Relaxed structures from a DFT study of C2H4 adsorbed on Al-terminated θ-CuAl2(001) precovered with 10.9 O per nm²

They can include metastable forms and reference structures, such as a clean host or a free molecule. Learned potentials proposed many of the starting structures, and made any amorphous part.

A slab (Al64C2Cu24H4O16), relaxed in rev-vdW-DF2 with the first 48 atoms held:
110
Lattice="12.0884 0 0 0 12.0884 0 0 0 22.5" pbc="T T F"
Al 3.979 0.957 6
Al 10.023 0.957 6
Al 0.957 2.065 6
Al 7.001 2.065 6
Al 5.088 3.979 6
Al 11.132 3.979 6
Al 2.065 5.088 6
Al 8.11 5.088 6
Al 3.979 7.001 6
Al 10.023 7.001 6
Al 0.957 8.11 6
Al 7.001 8.11 6
Al 5.088 10.023 6
Al 11.132 10.023 6
Al 2.065 11.132 6
Al 8.11 11.132 6
Cu 0 0 7.218
Cu 6.044 0 7.218
Cu 3.022 3.022 7.218
Cu 9.066 3.022 7.218
Cu 0 6.044 7.218
Cu 6.044 6.044 7.218
Cu 3.022 9.066 7.218
Cu 9.066 9.066 7.218
Al 2.065 0.957 8.435
Al 8.11 0.957 8.435
Al 5.088 2.065 8.435
Al 11.132 2.065 8.435
Al 0.957 3.979 8.435
Al 7.001 3.979 8.435
Al 3.979 5.088 8.435
Al 10.023 5.088 8.435
Al 2.065 7.001 8.435
Al 8.11 7.001 8.435
Al 5.088 8.11 8.435
Al 11.132 8.11 8.435
Al 0.957 10.023 8.435
Al 7.001 10.023 8.435
Al 3.979 11.132 8.435
Al 10.023 11.132 8.435
Cu 0 0 9.653
Cu 6.044 0 9.653
Cu 3.022 3.022 9.653
Cu 9.066 3.022 9.653
Cu 0 6.044 9.653
Cu 6.044 6.044 9.653
Cu 3.022 9.066 9.653
Cu 9.066 9.066 9.653
Al 5.177 3.893 10.7
Al 8.162 5.147 10.695
Al 1.008 2.039 10.818
Al 2.017 5.004 10.812
Al 7.04 8.001 10.83
Al 5.161 9.983 10.758
Al 2.015 11.123 10.769
Al 8.099 11.207 10.81
Al 4.023 0.947 10.899
Al 11.111 4.006 10.943
Al 3.983 6.954 10.883
Al 0.972 8.123 10.896
Al 10.123 1.063 11.005
Al 7.157 1.944 10.984
Al 10.127 7.119 11.034
Al 11.087 10.134 10.97
Cu 3.161 3.048 12.019
Cu 5.985 5.949 12.049
Cu 3.056 8.981 11.967
Cu 6.024 12.043 12.018
Cu 9.026 3.183 12.113
Cu 9.036 9.181 12.061
Cu 0.087 0.042 12.199
Cu 12.035 6.084 12.152
Al 1.766 1.663 13.424
Al 4.96 3.948 13.429
Al 7.651 4.756 13.37
Al 7.315 7.654 13.608
O 3.449 10.152 13.645
Al 1.72 10.867 13.611
Al 2.052 4.542 13.699
Al 4.403 11.75 13.726
O 1.191 6.104 13.828
Al 1.779 7.777 13.755
O 8.003 9.28 13.797
Al 7.239 10.891 13.813
Al 4.487 6.603 13.899
Al 10.447 0 14.098
Al 8.489 1.802 14.102
Al 11.171 3.265 14.053
O 8.585 12.063 14.118
O 2.69 0.309 14.243
O 0.911 3.126 14.225
O 8.369 6.278 14.15
Al 10.193 6.298 14.225
O 3.736 5.018 14.356
O 0.979 9.318 14.362
O 5.773 7.786 14.539
O 10.319 1.772 14.572
Al 4.603 9.143 14.613
O 3.339 7.793 14.69
O 10.603 4.717 14.75
Al 11.349 9.299 14.796
O 5.599 10.657 14.792
C 6.383 3.673 14.984
O 10.735 7.748 14.97
H 6.258 1.519 15.224
O 10.884 10.859 15.224
C 7.014 2.32 15.321
H 7.075 4.484 15.339
H 5.53 3.919 15.655
H 7.358 2.291 16.372

A slab (Al64C2Cu24H4O16), relaxed in rev-vdW-DF2 with the first 48 atoms held:
110
Lattice="12.0884 0 0 0 12.0884 0 0 0 22.5" pbc="T T F"
Al 3.979 0.957 6
Al 10.023 0.957 6
Al 0.957 2.065 6
Al 7.001 2.065 6
Al 5.088 3.979 6
Al 11.132 3.979 6
Al 2.065 5.088 6
Al 8.11 5.088 6
Al 3.979 7.001 6
Al 10.023 7.001 6
Al 0.957 8.11 6
Al 7.001 8.11 6
Al 5.088 10.023 6
Al 11.132 10.023 6
Al 2.065 11.132 6
Al 8.11 11.132 6
Cu 0 0 7.218
Cu 6.044 0 7.218
Cu 3.022 3.022 7.218
Cu 9.066 3.022 7.218
Cu 0 6.044 7.218
Cu 6.044 6.044 7.218
Cu 3.022 9.066 7.218
Cu 9.066 9.066 7.218
Al 2.065 0.957 8.435
Al 8.11 0.957 8.435
Al 5.088 2.065 8.435
Al 11.132 2.065 8.435
Al 0.957 3.979 8.435
Al 7.001 3.979 8.435
Al 3.979 5.088 8.435
Al 10.023 5.088 8.435
Al 2.065 7.001 8.435
Al 8.11 7.001 8.435
Al 5.088 8.11 8.435
Al 11.132 8.11 8.435
Al 0.957 10.023 8.435
Al 7.001 10.023 8.435
Al 3.979 11.132 8.435
Al 10.023 11.132 8.435
Cu 0 0 9.653
Cu 6.044 0 9.653
Cu 3.022 3.022 9.653
Cu 9.066 3.022 9.653
Cu 0 6.044 9.653
Cu 6.044 6.044 9.653
Cu 3.022 9.066 9.653
Cu 9.066 9.066 9.653
Al 8.149 5.106 10.744
Al 2.038 11.139 10.72
Al 7.028 2.021 10.819
Al 0.975 2.129 10.761
Al 5.109 3.98 10.789
Al 2.03 5.049 10.763
Al 0.92 8.222 10.759
Al 5.197 9.985 10.771
Al 8.087 11.155 10.847
Al 3.996 0.989 10.896
Al 11.051 4.025 10.933
Al 4.024 6.95 10.874
Al 7.087 7.985 10.863
Al 10.098 1.009 10.972
Al 10.078 7.125 11.039
Al 11.065 10.206 11.085
Cu 6.011 0.04 12.037
Cu 3.086 3.105 12.021
Cu 0.03 6.182 12.032
Cu 3.131 8.9 11.989
Cu 0.15 0.195 12.112
Cu 8.97 2.992 12.106
Cu 6.08 5.921 12.116
Cu 9.21 9.212 12.277
Al 1.661 1.794 13.448
Al 8.452 4.896 13.509
O 3.333 10.272 13.525
Al 1.673 11.081 13.543
Al 7.419 1.606 13.572
Al 4.753 4.141 13.551
Al 1.865 4.655 13.598
Al 4.05 6.857 13.721
Al 7.07 7.665 13.674
Al 4.319 11.854 13.701
O 0.961 6.178 13.837
O 7.745 9.302 13.804
Al 10.325 6.678 13.946
Al 6.991 10.879 13.91
Al 10.99 3.27 13.96
Al 11.074 9.605 14.115
O 2.664 0.456 14.248
O 0.741 3.287 14.158
O 8.47 6.615 14.195
O 0.818 9.644 14.153
O 8.201 0.088 14.318
O 10.218 4.878 14.274
O 3.459 5.258 14.263
Al 1.13 7.871 14.371
O 5.416 7.878 14.47
Al 9.945 0.274 14.607
Al 4.296 9.259 14.663
O 10.427 1.89 14.84
O 11.33 7.892 14.772
O 2.925 7.986 14.782
O 5.366 10.729 14.862
C 5.855 3.646 15.133
O 10.591 10.893 15.139
C 6.444 2.247 15.182
H 6.674 4.404 15.168
H 5.634 1.509 15.364
H 7.14 2.108 16.034
H 5.24 3.888 16.023

A slab (Al64C2Cu24H4O16), relaxed in rev-vdW-DF2 with the first 48 atoms held:
110
Lattice="12.0884 0 0 0 12.0884 0 0 0 22.5" pbc="T T F"
Al 3.979 0.957 6
Al 10.023 0.957 6
Al 0.957 2.065 6
Al 7.001 2.065 6
Al 5.088 3.979 6
Al 11.132 3.979 6
Al 2.065 5.088 6
Al 8.11 5.088 6
Al 3.979 7.001 6
Al 10.023 7.001 6
Al 0.957 8.11 6
Al 7.001 8.11 6
Al 5.088 10.023 6
Al 11.132 10.023 6
Al 2.065 11.132 6
Al 8.11 11.132 6
Cu 0 0 7.218
Cu 6.044 0 7.218
Cu 3.022 3.022 7.218
Cu 9.066 3.022 7.218
Cu 0 6.044 7.218
Cu 6.044 6.044 7.218
Cu 3.022 9.066 7.218
Cu 9.066 9.066 7.218
Al 2.065 0.957 8.435
Al 8.11 0.957 8.435
Al 5.088 2.065 8.435
Al 11.132 2.065 8.435
Al 0.957 3.979 8.435
Al 7.001 3.979 8.435
Al 3.979 5.088 8.435
Al 10.023 5.088 8.435
Al 2.065 7.001 8.435
Al 8.11 7.001 8.435
Al 5.088 8.11 8.435
Al 11.132 8.11 8.435
Al 0.957 10.023 8.435
Al 7.001 10.023 8.435
Al 3.979 11.132 8.435
Al 10.023 11.132 8.435
Cu 0 0 9.653
Cu 6.044 0 9.653
Cu 3.022 3.022 9.653
Cu 9.066 3.022 9.653
Cu 0 6.044 9.653
Cu 6.044 6.044 9.653
Cu 3.022 9.066 9.653
Cu 9.066 9.066 9.653
Al 5.143 3.935 10.702
Al 8.15 5.127 10.709
Al 7.075 1.998 10.846
Al 0.996 2.059 10.845
Al 2.008 5.008 10.811
Al 7.038 8.008 10.824
Al 5.168 10.014 10.784
Al 2.021 11.132 10.765
Al 8.125 11.207 10.789
Al 4.029 0.951 10.91
Al 3.98 6.954 10.879
Al 0.966 8.125 10.895
Al 11.072 4.016 10.956
Al 10.113 7.099 11.01
Al 11.081 10.161 10.997
Al 10.153 1.083 11.066
Cu 6.088 0.019 12.044
Cu 3.152 3.062 12.018
Cu 3.062 8.975 11.967
Cu 8.956 3.11 12.125
Cu 5.993 5.967 12.052
Cu 12.019 6.069 12.145
Cu 9.049 9.167 12.061
Cu 0.112 0.064 12.213
Al 4.931 4.002 13.418
Al 7.644 4.726 13.377
Al 7.693 1.489 13.55
Al 1.795 1.685 13.463
Al 7.298 7.598 13.618
O 3.438 10.162 13.634
Al 1.716 10.899 13.627
Al 2.066 4.582 13.702
Al 4.41 11.75 13.697
O 1.177 6.126 13.818
Al 1.754 7.801 13.757
O 8.004 9.217 13.794
Al 7.221 10.802 13.825
Al 4.464 6.635 13.884
O 8.371 6.236 14.161
Al 10.201 6.261 14.195
O 8.501 12.045 14.158
Al 10.312 0.108 14.295
O 2.731 0.328 14.257
O 1.03 3.169 14.336
O 0.958 9.348 14.347
O 3.725 5.061 14.362
Al 11.31 3.215 14.462
O 5.753 7.789 14.546
Al 4.578 9.147 14.614
O 3.314 7.814 14.696
Al 11.302 9.308 14.691
O 10.648 1.705 14.842
O 10.639 4.724 14.822
O 5.592 10.642 14.774
O 10.744 7.737 14.874
C 6.324 3.637 14.953
C 6.704 2.17 15.142
O 10.787 10.819 15.203
H 5.79 1.564 15.287
H 7.196 4.259 15.291
H 5.58 4.012 15.69
H 7.321 2.014 16.045

A slab (Al64C2Cu24H4O16), relaxed in rev-vdW-DF2 with the first 48 atoms held:
110
Lattice="12.0884 0 0 0 12.0884 0 0 0 22.5" pbc="T T F"
Al 3.979 0.957 6
Al 10.023 0.957 6
Al 0.957 2.065 6
Al 7.001 2.065 6
Al 5.088 3.979 6
Al 11.132 3.979 6
Al 2.065 5.088 6
Al 8.11 5.088 6
Al 3.979 7.001 6
Al 10.023 7.001 6
Al 0.957 8.11 6
Al 7.001 8.11 6
Al 5.088 10.023 6
Al 11.132 10.023 6
Al 2.065 11.132 6
Al 8.11 11.132 6
Cu 0 0 7.218
Cu 6.044 0 7.218
Cu 3.022 3.022 7.218
Cu 9.066 3.022 7.218
Cu 0 6.044 7.218
Cu 6.044 6.044 7.218
Cu 3.022 9.066 7.218
Cu 9.066 9.066 7.218
Al 2.065 0.957 8.435
Al 8.11 0.957 8.435
Al 5.088 2.065 8.435
Al 11.132 2.065 8.435
Al 0.957 3.979 8.435
Al 7.001 3.979 8.435
Al 3.979 5.088 8.435
Al 10.023 5.088 8.435
Al 2.065 7.001 8.435
Al 8.11 7.001 8.435
Al 5.088 8.11 8.435
Al 11.132 8.11 8.435
Al 0.957 10.023 8.435
Al 7.001 10.023 8.435
Al 3.979 11.132 8.435
Al 10.023 11.132 8.435
Cu 0 0 9.653
Cu 6.044 0 9.653
Cu 3.022 3.022 9.653
Cu 9.066 3.022 9.653
Cu 0 6.044 9.653
Cu 6.044 6.044 9.653
Cu 3.022 9.066 9.653
Cu 9.066 9.066 9.653
Al 5.2 3.909 10.709
Al 8.147 5.146 10.705
Al 2.016 5.064 10.775
Al 7.003 8.045 10.811
Al 0.903 8.153 10.821
Al 2.078 11.122 10.793
Al 8.09 11.223 10.818
Al 4.043 1.008 10.935
Al 1.063 2.031 10.889
Al 11.123 3.996 10.932
Al 3.977 6.972 10.872
Al 5.046 10.024 10.902
Al 7.151 1.939 10.991
Al 10.108 7.125 11.02
Al 11.076 10.202 11.017
Al 10.174 1.086 11.054
Cu 3.151 3.187 11.98
Cu 2.951 8.937 11.964
Cu 9.019 9.19 12.045
Cu 5.987 12.052 12.045
Cu 9.016 3.194 12.113
Cu 5.974 6.001 12.051
Cu 12.008 6.098 12.15
Cu 0.213 0.075 12.287
Al 4.928 4.032 13.44
Al 7.599 4.751 13.375
Al 1.659 10.516 13.471
Al 1.961 1.747 13.569
Al 7.28 7.7 13.629
Al 2.078 4.599 13.712
O 1.17 6.127 13.798
Al 1.799 7.776 13.79
O 8.039 9.3 13.788
Al 7.268 10.916 13.819
Al 4.487 6.727 13.919
Al 4.445 11.961 13.991
O 8.61 0.007 14.109
Al 8.533 1.834 14.118
Al 11.236 3.262 14.088
Al 10.468 12.079 14.126
O 8.301 6.278 14.157
O 0.968 3.187 14.265
Al 10.113 6.283 14.294
O 3.268 10.579 14.304
O 3.743 5.124 14.374
O 0.824 9.162 14.403
O 3.344 1.158 14.451
O 5.739 7.928 14.53
O 10.371 1.772 14.584
Al 4.521 9.304 14.631
O 10.579 4.697 14.74
O 3.326 7.877 14.746
O 5.689 10.732 14.794
Al 11.238 9.228 14.921
C 6.375 3.698 14.98
O 10.566 7.707 15.124
O 10.825 10.825 15.249
H 6.309 1.551 15.254
C 7.051 2.366 15.325
H 6.994 4.538 15.389
H 5.474 3.867 15.613
H 7.394 2.364 16.376

A slab (Al64Cu24O16), relaxed in rev-vdW-DF2 with the first 48 atoms held:
104
Lattice="12.0884 0 0 0 12.0884 0 0 0 22.5" pbc="T T F"
Al 3.979 0.957 6
Al 10.023 0.957 6
Al 0.957 2.065 6
Al 7.001 2.065 6
Al 5.088 3.979 6
Al 11.132 3.979 6
Al 2.065 5.088 6
Al 8.11 5.088 6
Al 3.979 7.001 6
Al 10.023 7.001 6
Al 0.957 8.11 6
Al 7.001 8.11 6
Al 5.088 10.023 6
Al 11.132 10.023 6
Al 2.065 11.132 6
Al 8.11 11.132 6
Cu 0 0 7.218
Cu 6.044 0 7.218
Cu 3.022 3.022 7.218
Cu 9.066 3.022 7.218
Cu 0 6.044 7.218
Cu 6.044 6.044 7.218
Cu 3.022 9.066 7.218
Cu 9.066 9.066 7.218
Al 2.065 0.957 8.435
Al 8.11 0.957 8.435
Al 5.088 2.065 8.435
Al 11.132 2.065 8.435
Al 0.957 3.979 8.435
Al 7.001 3.979 8.435
Al 3.979 5.088 8.435
Al 10.023 5.088 8.435
Al 2.065 7.001 8.435
Al 8.11 7.001 8.435
Al 5.088 8.11 8.435
Al 11.132 8.11 8.435
Al 0.957 10.023 8.435
Al 7.001 10.023 8.435
Al 3.979 11.132 8.435
Al 10.023 11.132 8.435
Cu 0 0 9.653
Cu 6.044 0 9.653
Cu 3.022 3.022 9.653
Cu 9.066 3.022 9.653
Cu 0 6.044 9.653
Cu 6.044 6.044 9.653
Cu 3.022 9.066 9.653
Cu 9.066 9.066 9.653
Al 5.154 3.899 10.703
Al 1.02 2.008 10.822
Al 2.029 5.009 10.817
Al 8.121 5.139 10.761
Al 5.175 9.982 10.765
Al 1.999 11.111 10.778
Al 8.089 11.199 10.821
Al 4.006 0.934 10.893
Al 11.182 3.987 10.885
Al 3.991 6.945 10.914
Al 7.044 7.983 10.853
Al 0.988 8.099 10.903
Al 10.118 1.046 10.995
Al 7.145 1.971 10.951
Al 10.122 7.107 11.03
Al 11.089 10.108 10.961
Cu 3.128 3.035 12.015
Cu 9.126 3.247 12.041
Cu 3.057 8.998 11.96
Cu 6.019 12.073 12.036
Cu 5.974 5.927 12.08
Cu 12.045 6.065 12.15
Cu 9.032 9.175 12.075
Cu 0.056 0.015 12.216
Al 1.749 1.62 13.423
Al 4.965 3.777 13.485
Al 7.589 4.609 13.474
Al 7.309 7.608 13.647
Al 1.709 10.825 13.605
Al 2.08 4.479 13.741
Al 1.78 7.729 13.73
O 3.438 10.108 13.662
Al 4.391 11.715 13.737
Al 8.481 1.821 13.799
O 1.227 6.046 13.819
O 7.97 9.261 13.805
Al 7.193 10.872 13.832
Al 11.173 3.247 14.021
Al 4.528 6.493 13.992
Al 10.379 12.081 14.121
O 8.471 0.04 14.188
O 2.678 0.269 14.238
O 0.905 3.077 14.239
O 8.327 6.196 14.172
Al 10.145 6.256 14.21
O 0.959 9.273 14.347
O 3.773 4.905 14.434
O 10.244 1.78 14.51
O 5.782 7.729 14.611
Al 4.599 9.082 14.605
O 10.625 4.698 14.727
O 3.345 7.724 14.657
Al 11.311 9.269 14.727
O 5.578 10.609 14.797
O 10.688 7.723 14.915
O 10.806 10.811 15.197
